Relaxed structures: amorphous Ge11In7S76Te6

A learned potential made each cell by melting and quenching, and DFT then relaxed it at 0 K.

A cell of the glass, with its volume free (Ge11In6S74Te6), relaxed in r2SCAN+rVV10:
97
Lattice="13.7663 0 0 0 13.7663 0 0 0 13.7663" pbc="T T T"
S 0.279 0.952 0.112
S 8.048 5.616 0.285
Te 12.818 9.708 0.295
S 1.218 10.786 0.287
S 11.697 5.341 0.368
S 13.657 6.08 0.435
S 4.195 4.508 0.515
S 7.122 13.329 0.455
Te 4.019 8.872 0.818
Ge 5.145 12.341 0.966
S 3.381 13.725 0.95
Ge 12.162 0.963 1.387
S 6.183 8.164 1.54
S 7.354 4.653 1.872
S 3.258 5.86 1.861
S 8.906 10.31 2.084
S 11.9 12.71 2.348
Te 9.616 3.64 2.571
S 5.748 1.643 2.779
S 12.402 2.643 2.841
Ge 6.867 9.887 2.825
Ge 3.681 0.927 2.961
S 5.416 11.557 3.022
S 2.18 2.63 3.083
S 11.507 7.114 3.229
S 13.747 12.718 3.365
S 4.393 5.612 3.512
S 9.092 1.639 3.634
In 10.028 9.008 3.845
S 0.73 9.15 4.043
S 0.373 5.502 4.152
Ge 3.201 3.981 4.547
S 3.086 13.179 4.485
Ge 13.157 7.449 4.693
Ge 13.382 10.958 4.741
In 6.744 1.953 5.024
S 6.826 9.535 5.045
In 11.68 1.751 5.085
Te 9.467 5.208 5.16
S 8.194 8.011 5.216
S 11.28 10.629 5.282
S 1.575 4.969 5.749
S 7.336 4.303 5.824
S 4.279 2.814 6.099
In 2.423 1.039 6.181
S 11.163 3.992 6.236
S 7.12 13.641 6.319
S 10.7 13.716 6.343
S 0.121 1.844 6.624
S 4.912 7.324 6.605
S 12.579 7.387 6.831
S 0.463 11.484 6.771
S 2.004 8.343 7.441
S 3.91 8.994 7.403
In 12.793 13.544 7.554
S 4.233 5.799 7.726
In 12.568 9.719 7.726
S 9.168 9.799 8.104
S 4.109 12.378 8.209
S 6.974 0.422 8.289
Te 9.138 5.533 8.367
S 2.931 0.269 8.511
S 7.498 10.626 8.889
S 10.713 10.903 8.933
S 7.388 7.043 9.079
S 8.691 0.228 9.348
S 11.427 2.231 9.392
S 6.452 3.474 9.393
Ge 5.716 5.619 9.426
S 10.873 6.752 9.642
Ge 1.52 7.863 9.632
S 3.204 3.218 9.69
S 9.438 2.113 9.871
S 13.306 12.993 9.922
S 13.527 9.142 10.053
S 4.49 11.929 10.141
S 1.048 5.785 10.325
Te 2.19 10.963 10.336
S 4.985 2.537 10.477
S 3.09 8.832 10.944
S 7.376 9.98 10.873
Ge 12.346 0.895 10.99
Ge 2.928 4.884 11.171
S 4.776 6.132 11.396
S 10.319 6.577 11.557
S 8.477 11.326 11.918
S 11.277 4.8 12.244
S 7.365 13.063 12.214
S 13.572 2.233 12.355
S 7.962 4.134 12.443
S 1.266 11.986 12.448
S 10.926 13.593 12.361
S 6.894 2.681 13.023
S 13.642 7.681 12.976
S 2.675 3.811 13.172
S 4.808 10.726 13.222
S 10.417 1.24 13.761

A cell of the glass, with its volume free (Ge11In8S77Te6), relaxed in r2SCAN+rVV10:
102
Lattice="14.0055 0 0 0 14.0055 0 0 0 14.0055" pbc="T T T"
S 4.038 0.435 0.311
S 10.082 11.398 0.349
Ge 6.857 11.782 0.314
S 7.711 4.961 0.379
S 9.875 2.237 0.524
S 2.039 11.509 0.57
S 7.936 6.94 0.806
S 9.959 7.265 0.782
S 5.032 10.549 0.79
Te 13.395 2.453 0.951
S 8.459 10.41 1.172
S 7.444 13.667 1.406
Te 5.561 1.702 1.715
S 3.839 3.629 1.81
Ge 0.985 7.737 1.778
S 11.377 11.774 1.841
S 5.814 9.222 2.151
S 12.839 8.359 2.277
In 8.701 3.655 2.359
S 0.987 5.607 2.38
Te 1.31 1.106 2.53
S 10.99 13.627 2.747
Ge 1.889 11.009 2.799
S 2.458 8.868 3.035
S 5.818 5.788 3.235
S 10.996 4.351 3.547
In 12.835 6.115 3.496
S 4.349 4.326 3.631
S 0.046 11.829 3.642
S 8.264 1.51 3.824
S 6.297 10.31 3.81
S 3.597 12.142 3.831
S 7.514 5.233 4.085
S 10.457 9.424 4.575
In 12.97 9.77 4.566
Te 1.046 2.612 4.744
S 10.94 13.203 4.723
S 4.584 10.678 4.879
S 12.761 1.727 5.088
Te 4.619 0.721 5.43
Te 8.726 12.512 5.363
S 8.044 1.944 5.771
Ge 11.132 4.62 5.815
S 0.76 8.514 5.795
S 12.733 6.129 5.958
S 6.135 2.534 6.135
S 9.601 10.355 6.141
S 4.823 7.125 6.622
S 11.923 2.638 6.661
S 9.3 5.058 6.941
S 12.862 10.962 7.16
S 3.126 0.96 7.295
S 2.565 11.134 7.385
Ge 0.754 9.817 7.534
S 3.308 6.26 7.71
S 5.626 8.664 7.786
S 3.881 4.316 8.093
S 11.071 13.768 8.237
S 10.691 8.134 8.504
S 7.628 0.786 8.88
S 3.812 0.023 8.988
S 8.207 11.625 8.97
Ge 12.549 12.271 8.953
S 6.998 4.427 9.057
S 6.993 7.994 9.052
In 10.251 5.633 9.219
Ge 2.277 12.378 9.186
S 12.804 5.54 9.415
S 0.357 13.528 9.363
S 1.005 8.829 9.464
Ge 9.287 13.455 9.607
S 5.048 4.266 9.765
In 9.751 9.988 9.892
Ge 8.007 2.643 9.996
In 12.704 8.239 9.979
S 10.184 3.11 10.137
S 4.07 8.434 10.597
S 12.012 10.962 10.633
S 0.063 2.562 10.723
S 4.499 10.541 10.944
S 5.83 7.706 10.984
S 2.74 11.475 11.213
Ge 13.489 4.684 11.355
S 1.469 5.792 11.35
S 9.133 6.125 11.478
S 10.153 13.889 11.583
S 7.256 2.623 12.092
S 8.824 9.437 12.084
S 3.143 2.753 12.165
S 1.178 2.078 12.33
S 6.758 12.477 12.264
S 4.139 0.979 12.354
S 12.362 7.995 12.43
In 9.685 3.894 12.636
Ge 10.186 7.809 12.607
S 13.797 13.223 12.946
In 8.211 0.434 13.067
S 12.298 4.532 13.199
S 2.282 6.059 13.191
S 1.903 7.997 13.726
S 12.454 0.466 13.88
S 0.098 11.468 13.926

A cell of the glass, with its volume free (Ge11In6S75Te6), relaxed in r2SCAN+rVV10:
98
Lattice="13.9063 0 0 0 13.9063 0 0 0 13.9063" pbc="T T T"
S 4.676 4.381 0.054
S 12.513 12.449 0.079
Te 12.676 5.226 0.261
S 9.409 13.641 0.325
Ge 4.74 2.214 0.448
S 7.849 5.313 0.387
S 1.842 0.277 0.614
S 2.485 11.002 0.689
S 13.216 2.913 0.769
S 11.056 8.882 1.141
S 5.267 7.979 1.284
S 2.679 1.913 1.426
Ge 6.842 9.573 1.373
S 6.269 11.719 1.395
S 6.521 1.684 1.702
S 9.224 6.014 1.716
S 12.879 9.587 1.776
S 2.814 12.622 1.761
S 12.566 11.623 1.946
S 12.036 2.245 2.338
S 5.301 4.764 3.22
S 13.235 5.643 3.23
S 7.961 9.526 3.315
Ge 7.234 11.639 3.419
Ge 6.58 2.979 3.533
S 8.547 5.698 3.632
S 9.3 12.466 3.555
S 0.454 0.359 3.656
S 9.345 0.602 3.844
S 13.336 2.142 3.909
Te 2.028 4.413 3.908
S 8.697 3.697 4.005
Te 12.191 7.283 4.42
S 4.449 10.438 4.369
S 3.957 1.256 4.587
S 5.64 12.026 4.955
S 5.884 1.591 5.191
Ge 5.072 5.748 5.234
S 0.785 11.173 5.186
S 2.849 6.192 5.271
S 2.706 2.626 5.456
S 6.059 7.738 5.634
Ge 13.837 13.207 5.557
S 11.714 12.552 5.697
Ge 10.313 0.36 5.86
S 4.516 9.074 5.882
S 11.411 5.766 6.211
S 11.232 2.202 6.71
S 6.089 4.464 6.702
S 9.691 6.501 6.973
S 0.3 8.203 7.017
S 0.799 0.513 7.185
Ge 0.722 10.414 7.284
S 8.731 13.529 7.295
Te 9.633 10.024 7.79
S 7.227 10.009 8.119
S 2.609 10.807 8.28
S 1.429 4.347 8.379
S 5.14 0.064 8.463
S 10.14 7.791 8.531
S 3.726 7.317 8.575
S 12.963 11.019 8.668
Ge 10.681 1.699 8.825
In 5.492 5.606 8.778
Te 3.612 1.878 8.86
S 10 13.47 8.913
S 0.18 7.751 9.016
In 13.705 13.349 9.154
S 8.982 3.085 9.29
Ge 1.925 6.321 9.324
S 4.8 12.605 9.994
S 6.846 10.09 10.118
S 12.443 1.465 10.205
S 4.883 3.498 10.178
In 13.903 3.657 10.3
S 7.164 6.44 10.416
S 7.885 1.849 10.496
In 1.586 10.319 10.503
S 12.058 5.3 10.629
S 6.646 12.052 10.72
S 0.999 12.769 11.262
S 1.775 6.231 11.531
S 5.591 6.907 11.712
In 2.769 0.479 11.777
S 12.067 9.448 11.889
S 3.592 9.599 11.887
In 3.278 4.344 11.962
S 1.416 2.641 12.117
S 11.109 4.717 12.333
S 0.179 9.307 12.291
S 8.022 2.638 12.363
S 5.027 0.842 12.655
S 3.939 11.218 13.023
S 11.372 8.042 13.162
S 10.582 12.282 13.251
Te 10.086 1.902 13.353
S 8.033 8.935 13.517
Ge 6.675 7.152 13.652

A cell of the glass, with its volume free (Ge11In8S77Te6), relaxed in r2SCAN+rVV10:
102
Lattice="13.9209 0 0 0 13.9209 0 0 0 13.9209" pbc="T T T"
S 9.083 2.226 0.244
S 9.231 7.382 0.318
S 8.333 10.74 0.648
S 5.475 1.382 0.848
S 10.736 12.958 0.771
Ge 1.947 11.073 0.998
S 0.344 1.103 1.114
S 2.822 3.301 1.063
S 11.034 7.95 1.132
S 13.697 11.542 1.114
Te 7.573 0.648 1.447
S 2.241 8.881 1.387
S 0.087 5.776 1.48
Te 5.088 4.202 1.765
S 12.637 4.21 1.829
Te 6.321 10.475 1.953
S 3.4 12.342 2.084
S 3.969 6.346 2.236
In 12.551 13.565 2.438
S 7.19 8.31 2.694
In 2.072 0.396 2.784
S 7.512 5.149 2.779
S 11.19 5.159 2.914
S 7.915 1.673 3.579
Ge 5.325 7.515 3.579
Ge 2.232 8.941 3.626
S 11.467 1.684 3.699
S 9.149 11.692 3.842
S 3.85 1.749 4.079
S 0.771 10.488 4.209
S 4.34 9.399 4.294
S 0.747 3.227 4.363
S 12.197 6.176 4.4
S 11.184 12.013 4.351
S 6.571 4.622 4.48
S 0.357 13.558 4.514
S 1.563 7.147 4.807
Ge 13.295 1.608 5.011
In 6.197 1.107 5.329
S 5.855 6.356 5.409
S 8.421 10.698 5.453
Ge 2.519 2.66 5.631
In 10.632 0.158 5.661
S 5.401 12.73 5.892
S 12.553 4.97 5.988
S 12.066 8.989 6.041
S 9.125 7.685 6.128
Ge 0.24 9.736 6.258
S 9.347 5.626 6.386
S 3.001 4.653 6.61
S 1.748 8.091 6.636
Ge 7.378 12.283 6.716
S 8.482 0.325 6.852
S 12.405 1.295 6.998
S 1.968 1.298 7.336
S 11.051 5.428 7.414
S 5.494 2.139 7.503
S 0.459 11.416 7.709
S 6.108 4.02 7.972
S 9.182 8.43 8.019
Ge 11.183 9.544 8.009
S 10.844 11.721 8.191
S 1.122 2.832 8.428
S 2.743 4.067 8.567
S 7.976 4.003 8.744
S 1.96 10.552 8.825
S 7.46 11.368 8.765
S 5.639 8.143 9.216
S 11.361 2.851 9.53
S 12.544 8.692 9.603
S 4.258 13.277 9.648
Ge 5.63 11.529 10.021
S 0.12 5.638 10.059
S 4.503 9.502 10.076
S 12.289 1.123 10.437
S 1.911 6.806 10.465
In 10.588 11.902 10.664
S 6.901 7.277 10.844
In 0.639 10.096 10.878
S 4.909 2.39 10.979
Te 8.023 3.098 11.043
S 10.375 3.795 10.98
S 9.34 9.711 11.13
S 12.981 11.968 11.391
S 9.232 13.774 11.517
S 1.706 1.016 11.581
In 11.213 7.78 11.559
S 12.958 5.707 11.676
Te 3.866 0.239 11.895
S 4.323 4.076 11.955
S 1.458 7.955 12.012
S 6.395 11.897 12.078
S 12.364 1.566 12.398
S 6.315 8.193 12.498
Ge 7.634 10.08 12.563
S 9.635 6.156 12.683
S 2.309 11.457 12.721
In 0.381 13.277 13.126
Ge 10.393 0.611 13.219
S 5.715 4.744 13.258
S 12.11 8.906 13.642
Te 1.48 4.833 13.723

A cell of the glass, with its volume free (Ge11In6S75Te6), relaxed in r2SCAN+rVV10:
98
Lattice="13.7799 0 0 0 13.7799 0 0 0 13.7799" pbc="T T T"
S 5.062 4.436 0.208
In 12.573 12.5 0.397
S 11.229 8.797 0.525
S 13.171 3.281 0.606
S 2.223 6.254 0.753
S 5.978 8.341 0.78
Ge 10.809 6.764 1.199
S 0.465 10.91 1.323
S 4.695 2.798 1.403
S 6.669 12.217 1.682
In 8.801 13.46 1.695
S 2.353 0.041 2.055
S 8.851 6.297 2.15
S 12.627 6.237 2.402
S 11.015 12.457 2.372
S 1.919 7.101 2.638
Te 12.777 2.258 2.749
In 11.301 9.911 2.813
S 7.684 2.906 2.856
S 3.896 9.856 2.953
Ge 1.296 12.064 3.027
S 5.712 3.358 3.116
S 3.954 0.433 3.291
S 3.677 7.843 3.352
S 10.757 3.363 3.471
S 8.112 1.095 3.676
S 8.995 9.675 3.762
Ge 8.907 7.522 4.017
Ge 11.684 5.283 4.158
S 2.738 10.872 4.29
S 13.044 9.142 4.362
S 0.04 13.021 4.554
S 6.969 7.026 5.008
S 3.394 0.476 5.257
S 3.073 5.081 5.283
S 10.503 6.705 5.374
S 6.314 10.672 5.428
S 13.321 4.583 5.562
S 2.042 1.952 5.711
Te 7.31 4.757 5.79
Te 1.061 6.417 5.809
In 13.295 10.986 5.935
S 11.2 1.225 6.086
S 7.446 12.19 6.182
S 3.072 3.527 6.592
S 4.779 10.436 6.768
S 7.619 1.938 7.08
S 11.122 11.417 7.147
Ge 9.746 2.114 7.535
S 1.344 10.526 7.641
S 10.297 4.321 7.677
Ge 11.519 13.48 7.696
S 8.511 5.277 7.87
S 5.537 6.914 7.906
S 12.63 7.532 8.022
S 8.137 9.52 8.017
S 7.828 11.538 8.14
Ge 5.921 9.124 8.195
S 3.527 6.982 8.292
S 13.669 13.769 8.272
S 3.804 0.832 8.65
Te 0.1 5.693 8.767
Ge 0.564 11.857 9.185
S 10.206 0.708 9.25
S 5.363 13.519 9.373
In 7.007 1.621 9.564
S 5.377 3.661 9.578
S 0.785 2.315 9.972
Te 10.921 7.284 10.006
S 5.128 9.57 10.244
S 12.806 10.553 10.313
Ge 3.72 7.838 10.361
Ge 2.477 0.831 10.495
S 1.577 8.519 10.629
S 8.753 3.181 10.669
S 12.369 5.545 10.676
S 11.17 11.69 10.74
Te 7.151 4.907 10.806
S 1.92 12.455 10.879
S 1.213 4.02 11.059
In 3.695 3.877 11.514
S 7.426 12.262 11.741
S 4.416 6.331 11.812
S 9.425 6.546 12.084
S 3.569 1.488 12.274
S 7.355 0.422 12.405
S 13.4 0.502 12.644
S 1.193 8.812 12.615
S 10.771 11.444 12.676
S 12.226 2.113 12.979
S 6.885 3.899 13.072
S 10.603 5.336 13.227
S 9.124 0.916 13.317
S 0.682 6.994 13.425
S 7.453 9.146 13.379
S 4.315 10.923 13.455
Ge 6.579 11.209 13.546
S 4.257 8.878 13.575

A cell of the glass, with its volume free (Ge11In8S77Te6), relaxed in r2SCAN+rVV10:
102
Lattice="14.0522 0 0 0 14.0522 0 0 0 14.0522" pbc="T T T"
S 2.351 1.714 0.061
S 6.098 4.685 0.135
S 12.493 2.017 0.173
In 7.045 2.342 0.236
S 1.631 5.285 0.437
S 9.566 6.129 0.425
S 6.575 7.907 0.941
S 5.454 0.7 1.147
S 4.682 10.934 1.214
S 6.655 11.507 1.155
S 9.196 2.913 1.393
S 1.363 0.629 1.57
In 10.541 0.772 1.612
S 12.907 8.552 1.748
S 9.732 9.953 1.831
Ge 7.573 9.583 1.923
Ge 13.638 1.93 2.093
S 3.723 12.288 2.425
Ge 2.032 4.72 2.494
S 3.696 3.238 2.583
Te 11.977 6.21 2.863
S 0.12 3.783 3.287
S 8.719 13.76 3.269
S 12.29 0.813 3.409
S 2.284 6.692 3.593
Ge 12.303 9.349 3.694
S 10.636 4.345 3.962
S 6.941 9.118 4.078
S 11.673 11.458 4.072
S 10.826 7.739 4.31
S 4.483 12.082 4.288
S 5.773 5.442 4.359
S 7.41 2.543 4.485
Ge 4.475 3.591 4.63
S 0.873 13.135 4.592
S 8.813 1.108 4.717
S 0.069 9.416 5.05
Te 3.198 10.168 5.129
S 8.476 9.794 5.174
S 5.592 1.756 5.262
Ge 13.518 11.554 5.355
S 7.954 11.781 5.495
Ge 3.011 6.249 5.65
Ge 11.542 4.431 5.939
S 5.218 6.585 5.967
S 2.838 4.046 6.054
S 13.369 5.695 6.183
Te 2.27 13.668 6.475
S 11.714 2.353 6.816
S 4.751 9.695 6.883
S 9.124 12.294 7.038
S 1.845 7.344 7.229
S 11.249 8.861 7.431
S 1.247 1.549 7.498
S 10.338 5.476 7.535
S 13.178 11.988 7.53
S 8.416 2.89 7.731
Ge 12.19 6.827 7.765
S 5.675 12.592 8.039
S 0.36 10.432 8.242
S 7.415 1.376 8.289
S 4.362 11.064 8.353
S 5.472 4.043 8.558
S 7.315 4.72 8.573
S 7.37 9.403 8.582
Ge 7.613 11.561 8.643
S 2.972 6.615 8.826
Te 10.885 3.02 8.997
S 0.099 1.088 9.126
S 11.201 9.67 9.3
S 10.618 0.687 9.612
S 13.464 6.644 9.559
S 3.531 8.308 9.841
S 0.331 10.618 10.229
In 9.088 8.626 10.274
S 8.334 12.365 10.648
S 1.422 1.083 10.72
Te 4.991 2.831 10.661
S 10.004 6.296 10.66
S 1.945 11.793 10.889
S 6.716 7.086 11.02
S 3.121 4.113 11.317
S 11.742 0.841 11.385
Ge 12.088 6.63 11.354
S 2.467 8.354 11.608
S 9.023 3.479 11.684
S 5.364 11.021 11.671
S 6.597 12.6 11.695
S 1.089 13.414 11.776
S 7.987 1.745 12.04
S 12.75 4.8 12.385
S 12.431 8.5 12.481
S 8.879 9.768 12.475
Te 11.451 12.778 12.493
In 7.882 5.663 12.622
In 6.45 8.931 12.7
S 3.813 7.979 13.111
In 3.852 5.414 13.317
S 3.99 0.56 13.745
In 10.781 3.967 13.666
In 10.45 8.435 13.984
S 9.667 13.163 13.97
